Relaxed structures from a DFT study of these cases:
- bis(2,4-dimethylpentadienyl)ruthenium adsorbed on Si(100)-(2×1), with one H on each dimer atom
- the reaction Si-H* + Ru(dmpd)2 → Si-Ru(dmpd)* + Hdmpd (with further changes of bonds; Ru(dmpd)2 = bis(2,4-dimethylpentadienyl)ruthenium) on Si(100)-(2×1), with one H on each dimer atom

They can include metastable forms and reference structures, such as a clean host or a free molecule. Learned potentials proposed many of the starting structures, and made any amorphous part.

A slab (C14H46RuSi56), relaxed in r2SCAN+rVV10 with the first 32 atoms held:
117
Lattice="10.8715 0 0 0 10.8715 0 0 0 32.5" pbc="T T F"
H 0.806 0.806 6.006
H 6.239 0.804 6
H 1.912 1.912 6.006
H 7.35 1.914 6
H 3.524 3.524 6.006
H 8.957 3.522 6
H 4.63 4.63 6.006
H 10.068 4.632 6
H 0.804 6.239 6
H 6.242 6.242 6.006
H 7.348 7.348 6.006
H 1.914 7.35 6
H 3.522 8.957 6
H 8.959 8.959 6.006
H 4.632 10.068 6
H 10.066 10.066 6.006
Si 0 0 6.928
Si 5.436 0 6.928
Si 2.718 2.718 6.928
Si 8.154 2.718 6.928
Si 0 5.436 6.928
Si 5.436 5.436 6.928
Si 2.718 8.154 6.928
Si 8.154 8.154 6.928
Si 4.077 1.359 8.287
Si 9.513 1.359 8.287
Si 1.359 4.077 8.287
Si 6.795 4.077 8.287
Si 4.077 6.795 8.287
Si 9.513 6.795 8.287
Si 1.359 9.513 8.287
Si 6.795 9.513 8.287
Si 8.131 0.024 9.643
Si 5.459 2.695 9.642
Si 10.849 2.741 9.645
Si 8.178 5.412 9.645
Si 2.694 5.459 9.643
Si 0.023 8.129 9.642
Si 5.414 8.176 9.644
Si 2.741 10.85 9.645
Si 1.359 1.36 10.921
Si 4.077 4.076 10.916
Si 6.796 6.794 10.92
Si 9.513 9.511 10.914
Si 6.797 1.363 11.083
Si 9.513 4.076 11.088
Si 1.355 6.791 11.083
Si 4.077 9.513 11.084
Si 2.719 2.722 12.236
Si 5.437 5.432 12.232
Si 8.157 8.155 12.233
Si 10.87 10.868 12.231
Si 5.439 0.005 12.48
Si 8.155 2.719 12.49
Si -0.001 5.434 12.492
Si 2.713 8.151 12.478
Si 9.591 1.278 13.726
Si 4.005 1.437 13.724
Si 1.435 3.998 13.735
Si 6.719 4.155 13.732
Si 4.148 6.718 13.715
Si 9.434 6.871 13.731
Si 6.874 9.444 13.72
Si 1.281 9.583 13.721
Si 2.219 0.497 14.934
Si 0.517 2.194 14.938
Si 3.231 4.93 14.943
Si 7.627 5.963 14.937
Si 5.929 7.66 14.927
Si 10.366 8.658 14.947
Si 8.663 10.363 14.949
Si 4.932 3.224 14.95
H 2.595 0.121 16.331
H 0.149 2.539 16.337
H 5.305 2.844 16.347
H 2.872 5.323 16.34
H 7.967 5.624 16.343
H 5.552 8.033 16.325
H 10.753 8.279 16.34
H 8.284 10.734 16.345
H 10.154 4.617 16.706
H 8.887 3.291 16.791
C 10.589 4.933 17.644
H 0.763 5.22 17.558
H 8.065 2.041 17.807
C 8.514 3.029 17.771
H 1.212 1.98 18.216
H 2.531 3.863 18.436
C 7.899 3.999 18.623
C 9.822 5.665 18.591
H 5.775 3.971 18.737
H 10.161 7.774 18.729
C 8.5 5.247 18.942
C 0.677 2.122 19.15
C 6.626 3.646 19.345
Ru 9.96 3.614 19.287
C 10.392 6.866 19.296
H 0.607 6.794 19.356
H 6.537 2.567 19.472
C 2.386 3.951 19.513
H 0.343 1.196 19.593
H 7.991 5.84 19.698
H 2.361 5.009 19.78
C 1.149 3.209 19.946
H 3.261 3.502 19.995
H 6.545 4.128 20.321
H 9.99 6.984 20.304
H 9.835 1.279 20.778
C 9.326 2.228 20.862
H 8.267 2.132 21.085
C 0.426 3.729 21.053
C 9.971 3.36 21.438
H 0.826 4.635 21.503
H 8.174 4.228 22.227
C 9.247 4.247 22.416
H 9.593 5.281 22.369
H 9.402 3.883 23.436

A slab (C14H46RuSi56), relaxed in r2SCAN+rVV10 with the first 32 atoms held:
117
Lattice="10.8715 0 0 0 10.8715 0 0 0 32.5" pbc="T T F"
H 0.806 0.806 6.006
H 6.239 0.804 6
H 1.912 1.912 6.006
H 7.35 1.914 6
H 3.524 3.524 6.006
H 8.957 3.522 6
H 4.63 4.63 6.006
H 10.068 4.632 6
H 0.804 6.239 6
H 6.242 6.242 6.006
H 7.348 7.348 6.006
H 1.914 7.35 6
H 3.522 8.957 6
H 8.959 8.959 6.006
H 4.632 10.068 6
H 10.066 10.066 6.006
Si 0 0 6.928
Si 5.436 0 6.928
Si 2.718 2.718 6.928
Si 8.154 2.718 6.928
Si 0 5.436 6.928
Si 5.436 5.436 6.928
Si 2.718 8.154 6.928
Si 8.154 8.154 6.928
Si 4.077 1.359 8.287
Si 9.513 1.359 8.287
Si 1.359 4.077 8.287
Si 6.795 4.077 8.287
Si 4.077 6.795 8.287
Si 9.513 6.795 8.287
Si 1.359 9.513 8.287
Si 6.795 9.513 8.287
Si 8.131 0.023 9.642
Si 5.46 2.693 9.643
Si 10.849 2.74 9.645
Si 8.177 5.413 9.644
Si 2.695 5.46 9.641
Si 0.024 8.131 9.643
Si 5.412 8.177 9.645
Si 2.741 10.848 9.645
Si 1.359 1.358 10.921
Si 4.078 4.078 10.913
Si 6.794 6.795 10.92
Si 9.513 9.513 10.916
Si 6.793 1.355 11.082
Si 9.513 4.076 11.084
Si 1.364 6.798 11.082
Si 4.077 9.513 11.088
Si 2.721 2.722 12.23
Si 5.434 5.433 12.232
Si 8.153 8.158 12.232
Si -0.001 10.867 12.236
Si 8.151 2.713 12.48
Si 0.005 5.439 12.478
Si 2.72 8.154 12.491
Si 5.436 10.87 12.49
Si 9.585 1.281 13.723
Si 4 1.44 13.723
Si 1.437 4.006 13.721
Si 6.717 4.145 13.72
Si 4.157 6.716 13.729
Si 9.442 6.871 13.715
Si 6.871 9.433 13.733
Si 1.284 9.59 13.734
Si 2.203 0.524 14.934
Si 0.501 2.22 14.933
Si 4.927 3.225 14.949
Si 3.225 4.931 14.947
Si 7.661 5.929 14.927
Si 5.962 7.625 14.937
Si 10.36 8.66 14.944
Si 8.659 10.366 14.95
H 2.576 0.178 16.332
H 0.125 2.596 16.33
H 5.306 2.852 16.344
H 2.841 5.31 16.34
H 8.039 5.555 16.324
H 5.617 7.959 16.343
H 10.719 8.268 16.341
H 8.286 10.746 16.347
H 3.445 8.995 16.718
H 4.744 10.293 16.777
H 1.941 8.462 17.576
C 2.995 8.713 17.66
H 5.612 0.654 17.775
C 5.129 10.553 17.753
H 1.617 0.874 18.177
H 0.23 9.907 18.419
C 3.734 7.975 18.623
C 5.713 9.574 18.618
H 7.838 9.531 18.725
H 3.304 5.885 18.798
C 5.07 8.355 18.964
C 2.142 0.726 19.114
C 7.001 9.895 19.329
Ru 3.668 10.044 19.28
H 7.128 0.101 19.437
C 3.12 6.811 19.353
H 2.039 6.933 19.424
H 2.512 1.643 19.545
C 0.36 9.843 19.5
H 5.561 7.76 19.731
H 0.338 8.792 19.794
C 1.624 10.542 19.925
H 10.373 10.341 19.96
H 7.069 9.428 20.313
H 3.528 6.69 20.358
H 3.888 1.526 20.728
C 4.356 0.558 20.83
C 2.325 10.013 21.043
H 5.418 0.613 21.053
C 3.665 10.335 21.424
H 1.888 9.132 21.508
H 5.422 9.397 22.224
H 3.953 8.421 22.401
C 4.35 9.437 22.42
H 4.221 9.833 23.432

A slab (C14H46RuSi56), relaxed in r2SCAN+rVV10 with the first 32 atoms held:
117
Lattice="10.8715 0 0 0 10.8715 0 0 0 32.5" pbc="T T F"
H 0.806 0.806 6.006
H 6.239 0.804 6
H 1.912 1.912 6.006
H 7.35 1.914 6
H 3.524 3.524 6.006
H 8.957 3.522 6
H 4.63 4.63 6.006
H 10.068 4.632 6
H 0.804 6.239 6
H 6.242 6.242 6.006
H 7.348 7.348 6.006
H 1.914 7.35 6
H 3.522 8.957 6
H 8.959 8.959 6.006
H 4.632 10.068 6
H 10.066 10.066 6.006
Si 0 0 6.928
Si 5.436 0 6.928
Si 2.718 2.718 6.928
Si 8.154 2.718 6.928
Si 0 5.436 6.928
Si 5.436 5.436 6.928
Si 2.718 8.154 6.928
Si 8.154 8.154 6.928
Si 4.077 1.359 8.287
Si 9.513 1.359 8.287
Si 1.359 4.077 8.287
Si 6.795 4.077 8.287
Si 4.077 6.795 8.287
Si 9.513 6.795 8.287
Si 1.359 9.513 8.287
Si 6.795 9.513 8.287
Si 8.131 0.025 9.638
Si 5.457 2.7 9.641
Si 10.847 2.745 9.642
Si 8.172 5.417 9.648
Si 2.698 5.458 9.646
Si 0.034 8.122 9.642
Si 5.409 8.176 9.645
Si 2.739 10.846 9.645
Si 1.361 1.365 10.912
Si 4.08 4.079 10.924
Si 6.778 6.789 10.928
Si 9.519 9.51 10.896
Si 6.794 1.363 11.073
Si 9.523 4.093 11.084
Si 1.37 6.79 11.095
Si 4.064 9.498 11.088
Si 2.719 2.72 12.233
Si 8.161 8.156 12.208
Si 0.002 10.868 12.213
Si 5.418 5.436 12.267
Si 5.424 0.001 12.457
Si 8.155 2.733 12.462
Si 0.024 5.432 12.504
Si 2.726 8.129 12.521
Si 9.588 1.296 13.681
Si 4.005 1.432 13.709
Si 6.727 4.146 13.727
Si 9.446 6.892 13.712
Si 6.865 9.446 13.673
Si 1.272 9.588 13.721
Si 1.479 4.001 13.757
Si 4.138 6.678 13.81
Si 2.217 0.497 14.929
Si 0.508 2.188 14.911
Si 4.932 3.215 14.928
Si 7.667 5.951 14.92
Si 5.982 7.66 14.915
Si 10.303 8.73 14.925
Si 8.615 10.416 14.894
Si 3.191 4.91 15.139
H 0.708 6.353 15.719
H 1.941 7.637 15.976
H 10.754 4.788 16.105
H 2.586 0.121 16.33
H 0.089 2.513 16.308
H 5.331 2.754 16.293
H 8.05 5.606 16.321
H 5.72 8.087 16.322
H 8.234 10.792 16.29
H 10.619 8.431 16.352
C 0.477 5.618 16.47
H 3.652 7.813 16.52
H 3.183 4.094 16.724
C 2.669 7.414 16.745
H 5.202 5.513 16.876
Ru 2.511 5.356 17.464
H 6.983 3.815 17.69
H 2.323 2.551 17.768
C 4.63 5.462 17.816
C 0.31 5.926 17.827
H 9.783 4.303 18.093
C 2.294 7.495 18.12
H 4.847 6.411 18.321
C 1.951 3.366 18.378
H 0.884 3.337 18.565
C 5.138 4.332 18.649
C 10.089 5.227 18.586
H 9.217 5.888 18.585
C 1.148 6.814 18.573
C 6.609 4.065 18.687
H 4.177 8.251 18.821
H 7.147 4.965 19.001
C 3.124 8.26 19.105
H 2.808 9.307 19.099
C 2.804 3.997 19.29
H 6.863 3.251 19.367
C 4.242 3.649 19.358
H 10.338 5.016 19.625
H 0.946 6.865 19.639
H 4.535 2.878 20.07
H 3.026 7.878 20.122
C 2.27 4.524 20.604
H 1.195 4.688 20.588
H 2.771 5.446 20.904
H 2.481 3.782 21.383

A slab (C14H46RuSi56), relaxed in r2SCAN+rVV10 with the first 32 atoms held:
117
Lattice="10.8715 0 0 0 10.8715 0 0 0 32.5" pbc="T T F"
H 0.806 0.806 6.006
H 6.239 0.804 6
H 1.912 1.912 6.006
H 7.35 1.914 6
H 3.524 3.524 6.006
H 8.957 3.522 6
H 4.63 4.63 6.006
H 10.068 4.632 6
H 0.804 6.239 6
H 6.242 6.242 6.006
H 7.348 7.348 6.006
H 1.914 7.35 6
H 3.522 8.957 6
H 8.959 8.959 6.006
H 4.632 10.068 6
H 10.066 10.066 6.006
Si 0 0 6.928
Si 5.436 0 6.928
Si 2.718 2.718 6.928
Si 8.154 2.718 6.928
Si 0 5.436 6.928
Si 5.436 5.436 6.928
Si 2.718 8.154 6.928
Si 8.154 8.154 6.928
Si 4.077 1.359 8.287
Si 9.513 1.359 8.287
Si 1.359 4.077 8.287
Si 6.795 4.077 8.287
Si 4.077 6.795 8.287
Si 9.513 6.795 8.287
Si 1.359 9.513 8.287
Si 6.795 9.513 8.287
Si 8.132 0.023 9.644
Si 5.458 2.696 9.644
Si 10.849 2.741 9.643
Si 8.178 5.413 9.643
Si 2.694 5.46 9.644
Si 0.024 8.13 9.644
Si 5.412 8.177 9.643
Si 2.741 10.848 9.643
Si 1.359 1.359 10.917
Si 4.076 4.08 10.918
Si 6.795 6.795 10.916
Si 9.513 9.51 10.918
Si 6.795 1.359 11.083
Si 9.515 4.079 11.084
Si 1.359 6.795 11.087
Si 4.075 9.511 11.084
Si 2.715 2.721 12.232
Si 5.437 5.438 12.233
Si 8.153 8.152 12.233
Si 0.003 10.869 12.232
Si 8.155 2.72 12.481
Si 0 5.436 12.489
Si 2.718 8.153 12.489
Si 5.435 10.87 12.481
Si 9.588 1.281 13.717
Si 4.002 1.437 13.716
Si 1.436 4.003 13.732
Si 6.721 4.154 13.723
Si 4.156 6.719 13.728
Si 9.434 6.87 13.728
Si 6.869 9.436 13.723
Si 1.282 9.587 13.73
Si 2.215 0.512 14.937
Si 0.504 2.205 14.938
Si 4.933 3.222 14.938
Si 3.235 4.925 14.943
Si 7.644 5.942 14.947
Si 5.945 7.648 14.947
Si 10.355 8.665 14.941
Si 8.657 10.368 14.938
H 2.606 0.155 16.333
H 0.114 2.561 16.334
H 5.308 2.841 16.334
H 2.87 5.298 16.337
H 8.011 5.562 16.344
H 5.578 8.028 16.344
H 10.722 8.292 16.334
H 8.283 10.748 16.334
H 0.753 4.883 16.983
H 1.965 8.687 16.97
H 10.267 6.036 17.285
H 3.318 7.539 17.312
C 0.225 5.492 17.71
C 2.479 8.087 17.714
H 3.911 6.096 18.242
H 9.651 7.482 18.197
H 1.461 3.295 18.516
H 1.227 10.291 18.472
C 0.169 4.935 19.024
C 3.274 5.751 19.044
C 10.275 7.84 19.003
C 2.51 8.658 19.022
H 10.757 2.825 19.135
Ru 1.34 6.797 19.051
H 10.248 8.921 19.121
H 2.788 10.77 19.122
H 3.296 4.672 19.177
C 1.972 10.049 19.23
C 0.7 3.545 19.255
C 10.654 5.685 20.168
C 3.131 6.514 20.237
C 10.403 7.092 20.206
C 2.88 7.92 20.18
H 1.528 10.185 20.218
H 1.121 3.415 20.254
H 10.777 5.189 21.128
H 2.742 8.427 21.132
H 2.811 4.831 21.527
H 10.694 8.793 21.48
C 3.178 5.856 21.589
C 10.337 7.765 21.551
H 4.212 5.808 21.946
H 9.299 7.807 21.896
H 2.588 6.395 22.332
H 0.053 7.241 22.306

A slab (C14H46RuSi56), relaxed in r2SCAN+rVV10 with the first 32 atoms held:
117
Lattice="10.8715 0 0 0 10.8715 0 0 0 32.5" pbc="T T F"
H 0.806 0.806 6.006
H 6.239 0.804 6
H 1.912 1.912 6.006
H 7.35 1.914 6
H 3.524 3.524 6.006
H 8.957 3.522 6
H 4.63 4.63 6.006
H 10.068 4.632 6
H 0.804 6.239 6
H 6.242 6.242 6.006
H 7.348 7.348 6.006
H 1.914 7.35 6
H 3.522 8.957 6
H 8.959 8.959 6.006
H 4.632 10.068 6
H 10.066 10.066 6.006
Si 0 0 6.928
Si 5.436 0 6.928
Si 2.718 2.718 6.928
Si 8.154 2.718 6.928
Si 0 5.436 6.928
Si 5.436 5.436 6.928
Si 2.718 8.154 6.928
Si 8.154 8.154 6.928
Si 4.077 1.359 8.287
Si 9.513 1.359 8.287
Si 1.359 4.077 8.287
Si 6.795 4.077 8.287
Si 4.077 6.795 8.287
Si 9.513 6.795 8.287
Si 1.359 9.513 8.287
Si 6.795 9.513 8.287
Si 8.131 0.023 9.645
Si 5.458 2.695 9.645
Si 10.849 2.742 9.643
Si 8.179 5.413 9.642
Si 2.695 5.459 9.645
Si 0.024 8.13 9.645
Si 5.412 8.177 9.643
Si 2.741 10.848 9.642
Si 1.36 1.359 10.916
Si 4.076 4.076 10.921
Si 6.796 6.795 10.913
Si 9.513 9.511 10.919
Si 6.794 1.359 11.084
Si 9.516 4.081 11.083
Si 1.36 6.794 11.088
Si 4.073 9.51 11.083
Si 0.004 -0.001 12.232
Si 2.714 2.717 12.237
Si 5.44 5.438 12.23
Si 8.152 8.151 12.233
Si 8.157 2.723 12.478
Si 0.002 5.437 12.492
Si 2.718 8.153 12.49
Si 5.431 10.869 12.481
Si 9.589 1.287 13.715
Si 3.999 1.431 13.724
Si 1.438 4.001 13.735
Si 6.724 4.155 13.72
Si 4.158 6.717 13.725
Si 9.436 6.874 13.729
Si 6.864 9.434 13.72
Si 1.281 9.588 13.732
Si 2.212 0.504 14.95
Si 0.506 2.205 14.943
Si 4.939 3.218 14.935
Si 3.243 4.92 14.938
Si 7.649 5.941 14.946
Si 5.944 7.644 14.948
Si 10.345 8.679 14.936
Si 8.648 10.377 14.928
H 2.591 0.131 16.347
H 0.112 2.562 16.34
H 5.316 2.842 16.331
H 2.898 5.291 16.336
H 8.028 5.554 16.338
H 5.572 8.024 16.344
H 10.682 8.337 16.343
H 8.277 10.754 16.326
H 0.817 6.135 16.702
H 2.13 7.417 16.791
H 0.235 4.643 17.548
C 0.507 5.692 17.639
C 2.386 7.785 17.774
H 3.369 8.245 17.815
H 3.459 4.218 18.201
H 1.589 2.882 18.436
C 10.636 6.445 18.589
C 1.408 8.387 18.628
H 8.534 6.07 18.725
H 1.41 10.512 18.743
C 0.167 7.77 18.945
C 3.321 4.752 19.135
C 9.445 5.854 19.292
Ru 1.819 6.328 19.283
H 9.536 4.769 19.351
C 1.742 9.664 19.351
C 1.511 3.026 19.514
H 2.819 9.767 19.483
H 4.248 5.091 19.571
H 10.438 8.271 19.701
H 0.455 3.04 19.791
C 2.244 4.27 19.94
H 1.974 2.156 19.991
H 9.319 6.253 20.3
H 1.255 9.739 20.325
H 4.162 6.47 20.757
C 3.21 6.971 20.848
C 1.725 4.99 21.05
H 3.299 8.032 21.071
C 2.087 6.319 21.434
H 0.828 4.581 21.509
H 1.205 8.108 22.222
H 0.174 6.676 22.389
C 1.204 7.036 22.419
H 1.584 6.894 23.435

A slab (C14H46RuSi56), relaxed in r2SCAN+rVV10 with the first 32 atoms held:
117
Lattice="10.8715 0 0 0 10.8715 0 0 0 32.5" pbc="T T F"
H 0.806 0.806 6.006
H 6.239 0.804 6
H 1.912 1.912 6.006
H 7.35 1.914 6
H 3.524 3.524 6.006
H 8.957 3.522 6
H 4.63 4.63 6.006
H 10.068 4.632 6
H 0.804 6.239 6
H 6.242 6.242 6.006
H 7.348 7.348 6.006
H 1.914 7.35 6
H 3.522 8.957 6
H 8.959 8.959 6.006
H 4.632 10.068 6
H 10.066 10.066 6.006
Si 0 0 6.928
Si 5.436 0 6.928
Si 2.718 2.718 6.928
Si 8.154 2.718 6.928
Si 0 5.436 6.928
Si 5.436 5.436 6.928
Si 2.718 8.154 6.928
Si 8.154 8.154 6.928
Si 4.077 1.359 8.287
Si 9.513 1.359 8.287
Si 1.359 4.077 8.287
Si 6.795 4.077 8.287
Si 4.077 6.795 8.287
Si 9.513 6.795 8.287
Si 1.359 9.513 8.287
Si 6.795 9.513 8.287
Si 8.135 0.022 9.638
Si 5.459 2.699 9.642
Si 10.844 2.745 9.641
Si 2.696 5.461 9.643
Si 0.031 8.123 9.645
Si 5.411 8.174 9.643
Si 2.74 10.847 9.647
Si 8.173 5.417 9.651
Si 1.356 1.367 10.911
Si 4.081 4.086 10.917
Si 6.779 6.79 10.931
Si 9.516 9.507 10.907
Si 6.801 1.362 11.071
Si 9.523 4.089 11.088
Si 1.364 6.786 11.095
Si 4.068 9.494 11.086
Si 2.71 2.738 12.22
Si 8.157 8.15 12.223
Si 0.005 10.867 12.219
Si 5.412 5.442 12.266
Si 8.157 2.73 12.47
Si 0.023 5.423 12.512
Si 2.728 8.123 12.513
Si 5.437 10.866 12.451
Si 9.591 1.29 13.696
Si 4.01 1.44 13.663
Si 6.72 4.149 13.724
Si 9.444 6.879 13.722
Si 6.864 9.441 13.697
Si 1.281 9.577 13.715
Si 1.5 4.021 13.77
Si 4.12 6.67 13.813
Si 2.241 0.499 14.887
Si 0.532 2.184 14.9
Si 4.918 3.208 14.905
Si 7.653 5.949 14.932
Si 5.95 7.657 14.928
Si 10.328 8.704 14.927
Si 8.635 10.396 14.909
Si 3.202 4.938 15.191
H 0.782 6.383 15.923
H 5.383 2.647 16.214
H 0.252 4.66 16.183
H 2.661 0.157 16.282
H 0.159 2.476 16.322
H 8.029 5.584 16.334
H 2.436 7.603 16.308
H 5.645 8.068 16.334
H 10.657 8.386 16.346
H 8.262 10.772 16.308
C 0.694 5.553 16.613
H 2.785 3.303 17.219
H 5.533 5.657 17.206
C 2.654 7.336 17.355
Ru 2.641 5.243 17.558
H 3.635 7.768 17.556
H 5.024 3.981 17.666
C 4.84 5.039 17.769
H 1.614 10.014 17.836
C 0.419 5.793 17.974
C 1.602 7.919 18.24
H 2.176 2.044 18.287
H 3.904 2.488 18.298
C 2.883 2.874 18.274
H 10.35 3.867 18.282
H 9.296 5.265 18.424
C 0.559 7.136 18.551
C 10.3 4.89 18.658
H 5.385 7.463 18.698
C 1.72 9.337 18.691
C 4.356 5.592 18.971
H 2.709 9.539 19.116
H 10.639 7.487 19.21
C 2.563 3.85 19.359
H 0.954 9.594 19.425
C 4.89 6.897 19.486
H 10.397 4.887 19.742
C 3.33 4.968 19.727
H 0.689 2.897 19.867
H 4.114 7.515 19.94
C 1.545 3.365 20.35
H 5.642 6.679 20.25
H 2.987 5.508 20.606
H 2.023 2.595 20.966
H 1.197 4.156 21.012

A slab (C7H34RuSi56), relaxed in r2SCAN+rVV10 with the first 32 atoms held:
98
Lattice="10.8715 0 0 0 10.8715 0 0 0 32.5" pbc="T T F"
H 0.806 0.806 6.006
H 6.239 0.804 6
H 1.912 1.912 6.006
H 7.35 1.914 6
H 3.524 3.524 6.006
H 8.957 3.522 6
H 4.63 4.63 6.006
H 10.068 4.632 6
H 0.804 6.239 6
H 6.242 6.242 6.006
H 7.348 7.348 6.006
H 1.914 7.35 6
H 3.522 8.957 6
H 8.959 8.959 6.006
H 4.632 10.068 6
H 10.066 10.066 6.006
Si 0 0 6.928
Si 5.436 0 6.928
Si 2.718 2.718 6.928
Si 8.154 2.718 6.928
Si 0 5.436 6.928
Si 5.436 5.436 6.928
Si 2.718 8.154 6.928
Si 8.154 8.154 6.928
Si 4.077 1.359 8.287
Si 9.513 1.359 8.287
Si 1.359 4.077 8.287
Si 6.795 4.077 8.287
Si 4.077 6.795 8.287
Si 9.513 6.795 8.287
Si 1.359 9.513 8.287
Si 6.795 9.513 8.287
Si 8.136 0.023 9.641
Si 10.862 2.737 9.641
Si 2.699 5.446 9.641
Si 8.16 5.418 9.639
Si 0.018 8.149 9.64
Si 5.413 8.172 9.64
Si 5.46 2.697 9.653
Si 2.739 10.848 9.654
Si 1.371 1.371 10.942
Si 4.066 4.065 10.941
Si 6.779 6.792 10.934
Si 9.516 9.53 10.935
Si 9.511 4.082 11.045
Si 1.353 6.797 11.045
Si 6.822 1.365 11.082
Si 4.071 9.486 11.082
Si 8.155 8.153 12.235
Si 0.011 0.019 12.262
Si 2.732 2.705 12.3
Si 5.418 5.425 12.26
Si 10.832 5.475 12.421
Si 5.456 10.852 12.439
Si 8.216 2.721 12.478
Si 2.714 8.093 12.477
Si 4.057 1.379 13.713
Si 1.361 4.073 13.679
Si 6.775 4.145 13.688
Si 9.43 6.877 13.745
Si 6.865 9.443 13.704
Si 1.291 9.533 13.69
Si 9.654 1.341 13.799
Si 4.096 6.654 13.795
Si 2.288 0.386 14.895
Si 0.717 2.16 14.938
Si 5.052 3.147 14.893
Si 3.279 4.717 14.93
Si 7.604 5.968 14.925
Si 5.908 7.662 14.922
Si 10.341 8.699 14.926
Si 8.647 10.397 14.925
Ru 1.386 4.06 16.176
H 2.642 0.019 16.3
H 5.417 2.796 16.3
H 7.878 5.633 16.349
H 5.586 8.045 16.332
H 10.679 8.418 16.349
H 8.262 10.717 16.335
H 2.497 2.944 16.463
H 9.317 3.587 16.501
H 1.951 6.979 16.531
C 10.114 4.196 16.918
C 1.315 6.198 16.937
H 9.887 5.246 16.953
H 0.274 6.464 16.981
H 10.003 1.655 17.635
H 3.863 6.195 17.654
C 0.055 3.576 17.899
C 1.905 5.352 17.908
C 10.603 2.186 18.376
C 1.257 4.171 18.385
C 3.306 5.614 18.39
H 0.63 1.603 18.582
H 3.85 4.69 18.589
H 1.843 3.557 19.061
H 10.011 2.245 19.294
H 3.271 6.201 19.312

A slab (C7H34RuSi56), relaxed in r2SCAN+rVV10 with the first 32 atoms held:
98
Lattice="10.8715 0 0 0 10.8715 0 0 0 32.5" pbc="T T F"
H 0.806 0.806 6.006
H 6.239 0.804 6
H 1.912 1.912 6.006
H 7.35 1.914 6
H 3.524 3.524 6.006
H 8.957 3.522 6
H 4.63 4.63 6.006
H 10.068 4.632 6
H 0.804 6.239 6
H 6.242 6.242 6.006
H 7.348 7.348 6.006
H 1.914 7.35 6
H 3.522 8.957 6
H 8.959 8.959 6.006
H 4.632 10.068 6
H 10.066 10.066 6.006
Si 0 0 6.928
Si 5.436 0 6.928
Si 2.718 2.718 6.928
Si 8.154 2.718 6.928
Si 0 5.436 6.928
Si 5.436 5.436 6.928
Si 2.718 8.154 6.928
Si 8.154 8.154 6.928
Si 4.077 1.359 8.287
Si 9.513 1.359 8.287
Si 1.359 4.077 8.287
Si 6.795 4.077 8.287
Si 4.077 6.795 8.287
Si 9.513 6.795 8.287
Si 1.359 9.513 8.287
Si 6.795 9.513 8.287
Si 8.136 0.023 9.64
Si 10.861 2.737 9.641
Si 2.699 5.446 9.64
Si 8.159 5.419 9.639
Si 0.018 8.149 9.639
Si 5.413 8.172 9.64
Si 5.46 2.697 9.654
Si 2.739 10.848 9.653
Si 1.371 1.37 10.941
Si 4.066 4.065 10.941
Si 6.778 6.792 10.934
Si 9.516 9.53 10.934
Si 9.511 4.082 11.045
Si 1.354 6.796 11.045
Si 6.822 1.365 11.082
Si 4.071 9.486 11.082
Si 8.155 8.153 12.234
Si 0.011 0.019 12.261
Si 2.731 2.705 12.3
Si 5.417 5.425 12.26
Si 10.832 5.476 12.42
Si 5.456 10.852 12.439
Si 8.216 2.721 12.478
Si 2.715 8.092 12.477
Si 4.057 1.379 13.712
Si 1.36 4.074 13.677
Si 6.774 4.145 13.688
Si 9.43 6.878 13.743
Si 6.865 9.443 13.704
Si 1.291 9.532 13.687
Si 9.654 1.34 13.797
Si 4.096 6.654 13.796
Si 2.289 0.384 14.892
Si 0.719 2.157 14.934
Si 5.051 3.148 14.893
Si 3.276 4.719 14.932
Si 7.607 5.967 14.924
Si 5.91 7.661 14.923
Si 10.34 8.701 14.924
Si 8.647 10.398 14.923
Ru 1.382 4.055 16.175
H 2.642 0.018 16.298
H 5.417 2.795 16.299
H 7.887 5.629 16.347
H 5.589 8.045 16.332
H 10.677 8.423 16.347
H 8.263 10.718 16.333
H 2.495 2.941 16.46
H 9.325 3.531 16.525
H 1.896 6.987 16.512
C 10.114 4.155 16.935
C 1.278 6.196 16.925
H 9.863 5.199 16.981
H 0.231 6.438 16.964
H 3.824 6.257 17.632
H 10.064 1.611 17.656
C 0.078 3.551 17.906
C 1.887 5.37 17.9
C 10.664 2.154 18.388
C 1.27 4.176 18.384
C 3.285 5.664 18.373
H 0.706 1.591 18.578
H 3.852 4.755 18.573
H 1.875 3.577 19.057
H 10.086 2.199 19.316
H 3.24 6.254 19.293
